Relaxed point defects in Ag2HgSiTe2Se2 (C2)

Each is one defect in a periodic cell, named by the atoms that it adds and removes. Nearby atoms may have rearranged, and its site needn't be the most stable one. Unless it was free, the lattice is the bulk crystal's, which may come from another functional.

V in place of one Si atom (Ag12Hg6Se12Si5Te12V, charge +1), loosely relaxed in r2SCAN+rVV10:
48
Lattice="-4.0978 9.0846 -5.4803 4.0978 9.0846 5.4803 5.1808 0 -10.8775" pbc="T T T"
Se 1.532 10.633 -14.455
Ag 2.681 11.866 -12.472
Ag 2.599 5.836 -12.43
Te 0.719 7.864 -11.82
Hg 5.151 9.539 -10.909
Te 2.909 4.813 -9.912
Te 2.918 10.888 -9.915
Ag 1.032 8.863 -9.269
Se 5.687 7.514 -8.973
Se -0.986 10.582 -9.017
Se 5.684 13.632 -8.948
V 3.887 0.324 -8.157
Si 3.887 6.387 -8.158
Si 3.889 12.471 -8.158
Se 2.094 13.634 -7.369
Se 2.088 7.512 -7.343
Ag 0.096 11.915 -7.088
Ag 0.005 5.889 -6.983
Ag 6.742 8.863 -7.045
Te 4.866 4.811 -6.406
Te -1.829 7.951 -6.391
Te 4.857 10.887 -6.4
Hg 2.623 9.538 -5.408
Hg 2.631 3.635 -5.32
Hg 2.571 15.585 -5.341
Te 0.32 4.854 -4.462
Te 7.056 7.862 -4.495
Te 0.364 10.934 -4.528
Ag 5.176 5.833 -3.889
Ag -1.563 9.013 -3.828
Ag 5.108 11.862 -3.845
Se 3.141 7.542 -3.497
Se 3.131 13.602 -3.466
Si 1.299 0.38 -2.718
Si 1.297 6.431 -2.719
Si 1.299 12.463 -2.719
Se -0.529 13.609 -1.974
Se -0.546 7.544 -1.943
Se 6.24 10.628 -1.856
Ag 4.153 9.007 -1.607
Te 2.276 4.852 -0.978
Te 2.231 10.933 -0.908
Hg -0.036 3.634 -0.119
Hg 0.029 15.59 -0.091
Te 4.429 7.949 0.955
Ag 2.586 5.89 1.542
Ag 2.506 11.916 1.652
Se 3.582 10.58 3.58

V in place of one Si atom (Ag12Hg6Se12Si5Te12V, charge -1, atomic moments summing to 1.8 μB), relaxed in r2SCAN+rVV10:
48
Lattice="-4.0978 9.0846 -5.4803 4.0978 9.0846 5.4803 5.1808 0 -10.8775" pbc="T T T"
Se 1.752 10.628 -14.437
Ag 2.596 5.835 -12.443
Ag 2.664 11.934 -12.431
Te 0.793 7.884 -11.814
Hg 5.072 9.555 -10.905
Hg 5.107 15.69 -10.924
Te 3.005 4.79 -9.949
Te 2.873 10.918 -9.889
Ag 0.99 8.839 -9.263
Se 5.663 7.535 -8.98
Se -1.008 10.591 -9
Se 5.669 13.644 -8.971
V 3.889 0.416 -8.158
Si 3.888 6.364 -8.157
Si 3.888 12.49 -8.158
Se 2.113 7.535 -7.335
Se 2.107 13.644 -7.345
Ag 6.787 8.839 -7.053
Ag 0.078 11.95 -7.092
Ag 0.053 5.877 -7.04
Te 4.772 4.79 -6.366
Te -1.863 7.872 -6.43
Te 4.903 10.917 -6.427
Hg 2.432 3.463 -5.572
Hg 2.705 9.555 -5.41
Hg 2.669 15.689 -5.391
Te 0.43 10.922 -4.552
Te 0.313 4.89 -4.475
Te 6.984 7.885 -4.502
Ag 5.18 5.836 -3.873
Ag -1.447 8.932 -3.932
Ag 5.117 11.932 -3.885
Se 3.134 7.546 -3.489
Se 3.101 13.611 -3.498
Si 1.298 0.364 -2.719
Si 1.298 6.435 -2.718
Si 1.298 12.457 -2.72
Se -0.538 7.546 -1.948
Se 6.025 10.625 -1.877
Se -0.503 13.614 -1.941
Ag 4.04 8.932 -1.504
Te 2.283 4.888 -0.963
Te 2.165 10.924 -0.885
Hg 0.163 3.463 0.133
Te 4.459 7.872 0.993
Ag 2.541 5.877 1.6
Ag 2.519 11.953 1.655
Se 3.604 10.591 3.562

V in place of one Si atom (Ag12Hg6Se12Si5Te12V, atomic moments summing to 1 μB), loosely relaxed in r2SCAN+rVV10:
48
Lattice="-4.0978 9.0846 -5.4803 4.0978 9.0846 5.4803 5.1808 0 -10.8775" pbc="T T T"
Se 1.607 10.661 -14.472
Ag 2.67 11.884 -12.466
Ag 2.605 5.833 -12.436
Te 0.766 7.878 -11.787
Hg 5.118 9.536 -10.902
Te 2.931 4.817 -9.924
Te 2.9 10.907 -9.906
Ag 1.023 8.872 -9.243
Se 5.679 7.519 -8.982
Se -0.99 10.583 -8.988
Se 5.68 13.637 -8.951
V 3.886 0.345 -8.157
Si 3.888 6.379 -8.158
Si 3.888 12.479 -8.158
Se 2.097 13.639 -7.366
Se 2.097 7.518 -7.335
Ag 6.752 8.871 -7.073
Ag 0.085 11.941 -7.075
Ag 0.001 5.899 -6.998
Te 4.847 4.815 -6.395
Te -1.859 7.923 -6.389
Te 4.874 10.908 -6.409
Hg 2.571 3.533 -5.45
Hg 2.656 9.535 -5.415
Hg 2.635 15.622 -5.362
Te 0.343 4.851 -4.48
Te 7.011 7.877 -4.529
Te 0.392 10.921 -4.536
Ag 5.17 5.832 -3.882
Ag -1.541 8.999 -3.845
Ag 5.114 11.885 -3.849
Se 3.135 7.536 -3.486
Se 3.12 13.601 -3.47
Si 1.298 0.365 -2.718
Si 1.298 6.415 -2.719
Si 1.298 12.456 -2.719
Se -0.539 7.536 -1.952
Se -0.522 13.604 -1.969
Se 6.165 10.658 -1.841
Ag 4.132 8.996 -1.588
Te 2.256 4.852 -0.96
Te 2.202 10.922 -0.9
Hg -0.037 15.623 -0.074
Hg 0.027 3.534 0.011
Te 4.456 7.921 0.954
Ag 2.591 5.898 1.558
Ag 2.515 11.942 1.638
Se 3.585 10.581 3.551
